Relaxed structures: Im-3m Na(110) on Fd-3m LiGa(110)

9 cells of Na(110) on 4 of LiGa(110), with [1-11] along [1-1-1]; the film is strained by −2.2% and −2.2% in the plane and +1.8% along its normal. The learned potential PET-MAD placed the film on the substrate, for up to three pairs of terminations. DFT then relaxed up to 6 Å on each side of the interface, with the rest of the substrate held and the rest of the film rigid, and the same atoms of each slab alone.

The interface (Ga48Li48Na36), relaxed in r2SCAN+rVV10:
132
Lattice="8.682 6.1391 0 -8.682 6.1391 0 0 0 35.84" pbc="T T F"
Li -2.178 2.951 6.505
Li 2.163 2.951 6.505
Li -4.347 4.726 6.522
Li -0.006 4.726 6.522
Li 4.335 4.726 6.522
Li -2.178 9.09 6.505
Li 2.163 9.09 6.505
Li -0.006 10.865 6.522
Ga -0.002 1.467 6.771
Ga -6.514 6.216 6.773
Ga -2.173 6.216 6.773
Ga 2.168 6.216 6.773
Ga 6.509 6.216 6.773
Ga -4.343 7.606 6.771
Ga -0.002 7.606 6.771
Ga 4.339 7.606 6.771
Li -2.17 1.565 8.947
Li 2.171 1.565 8.947
Ga -4.344 3.091 8.896
Ga -0.003 3.091 8.896
Ga 4.338 3.091 8.896
Ga -2.174 4.584 8.891
Ga 2.167 4.584 8.891
Li -4.343 6.113 8.947
Li -0.002 6.113 8.947
Li 4.339 6.113 8.947
Li -2.17 7.704 8.947
Li 2.171 7.704 8.947
Ga -0.003 9.23 8.896
Ga -2.174 10.723 8.891
Ga 2.167 10.723 8.891
Li -0.002 12.252 8.947
Ga 0.001 1.542 11.116
Li -2.17 3.078 11.105
Li 2.171 3.078 11.105
Li -4.342 4.599 11.106
Li -0.001 4.599 11.106
Li 4.34 4.599 11.106
Ga -6.511 6.132 11.116
Ga -2.17 6.132 11.116
Ga 2.171 6.132 11.116
Ga 6.512 6.132 11.116
Ga -4.34 7.681 11.116
Ga 0 7.681 11.116
Ga 4.341 7.681 11.116
Li -2.17 9.217 11.105
Li 2.171 9.217 11.105
Li -0.001 10.738 11.106
Li 2.168 1.54 13.34
Ga -0.008 3.049 13.301
Ga -4.34 3.071 13.309
Ga 4.331 3.074 13.322
Ga -6.505 4.616 13.308
Ga -2.173 4.603 13.285
Ga 2.163 4.592 13.313
Ga 6.506 4.601 13.325
Li -0.013 6.138 13.299
Li 4.328 6.119 13.332
Li -4.336 6.154 13.334
Li 6.5 7.649 13.317
Li -2.171 7.716 13.316
Li 2.165 7.675 13.314
Ga 0.005 9.231 13.3
Li 0.001 12.275 13.341
Li -2.169 3.068 15.448
Li -0.006 4.575 15.446
Li -4.332 4.619 15.526
Ga 2.169 6.132 15.517
Ga -2.163 6.17 15.473
Ga 0.009 7.693 15.464
Ga 4.345 7.668 15.517
Li 2.185 9.215 15.498
Ga -0.001 1.52 15.562
Li 2.17 3.074 15.564
Li 4.338 4.584 15.561
Ga -6.507 6.141 15.561
Ga 6.514 6.114 15.556
Ga -4.34 7.68 15.555
Li -2.163 9.223 15.578
Li 0.013 10.748 15.552
Ga -2.166 4.616 17.598
Li 0.008 6.069 17.551
Li -2.155 1.672 17.679
Ga -4.324 3.122 17.748
Ga -0.024 3.166 17.741
Li 4.386 6.152 17.747
Li 2.178 7.699 17.718
Ga 0.009 9.179 17.704
Li 2.147 1.611 17.829
Ga 4.336 3.084 17.798
Ga 2.18 4.592 17.819
Li -4.394 6.03 17.84
Li -2.156 7.678 17.811
Ga 2.152 10.631 17.757
Ga -2.175 10.681 17.869
Li 0.008 12.177 17.895
Na -2.618 4.172 20.445
Na 4.093 4.808 20.398
Na 0.23 6.401 20.377
Na 1.16 2.976 20.517
Na 6.917 6.908 20.537
Na 3.188 8.41 20.507
Na -0.718 9.777 20.515
Na -6.497 5.648 20.605
Na -3.63 7.675 20.579
Na 2.132 5.638 23.434
Na 0.221 0.187 23.524
Na 3.113 2.209 23.512
Na -0.76 3.545 23.509
Na 6.002 4.253 23.507
Na -4.529 4.954 23.516
Na -1.631 6.978 23.477
Na 5.034 7.651 23.519
Na 1.211 9.083 23.513
Na 1.205 2.894 26.494
Na -2.654 4.258 26.494
Na 4.099 4.94 26.494
Na -6.513 5.622 26.494
Na 0.24 6.304 26.494
Na 6.993 6.987 26.494
Na -3.619 7.669 26.494
Na 3.134 8.351 26.494
Na -0.725 9.715 26.494
Na -0.723 3.576 29.443
Na -4.582 4.94 29.443
Na 2.171 5.623 29.443
Na -8.44 6.305 29.443
Na -1.688 6.987 29.443
Na 5.065 7.669 29.443
Na -5.546 8.351 29.443
Na 1.206 9.033 29.443
Na -2.652 10.398 29.443

The strained slab of Im-3m Na(110) alone (Na36), relaxed in r2SCAN+rVV10:
36
Lattice="8.682 6.1391 0 -8.682 6.1391 0 0 0 22.4" pbc="T T F"
Na 1.218 2.908 6.774
Na -2.643 4.271 6.766
Na 4.112 4.956 6.79
Na -6.508 5.629 6.771
Na 0.257 6.312 6.782
Na 7.01 6.998 6.763
Na -3.613 7.681 6.77
Na 3.144 8.365 6.761
Na -0.714 9.72 6.78
Na 0.256 0.185 9.713
Na -0.73 3.587 9.711
Na -4.588 4.94 9.715
Na 2.171 5.62 9.725
Na -1.689 6.982 9.713
Na 5.071 7.666 9.705
Na -5.526 8.363 9.711
Na 1.215 9.03 9.71
Na -2.625 10.409 9.723
Na 1.211 2.893 12.69
Na -2.647 4.258 12.69
Na 4.105 4.94 12.69
Na -6.506 5.622 12.69
Na 0.247 6.304 12.69
Na 6.999 6.986 12.69
Na -3.612 7.668 12.69
Na 3.141 8.35 12.69
Na -0.718 9.715 12.69
Na -0.717 3.576 15.639
Na -4.575 4.94 15.639
Na 2.177 5.622 15.639
Na -8.434 6.304 15.639
Na -1.681 6.986 15.639
Na 5.071 7.668 15.639
Na -5.54 8.351 15.639
Na 1.213 9.033 15.639
Na -2.646 10.397 15.639
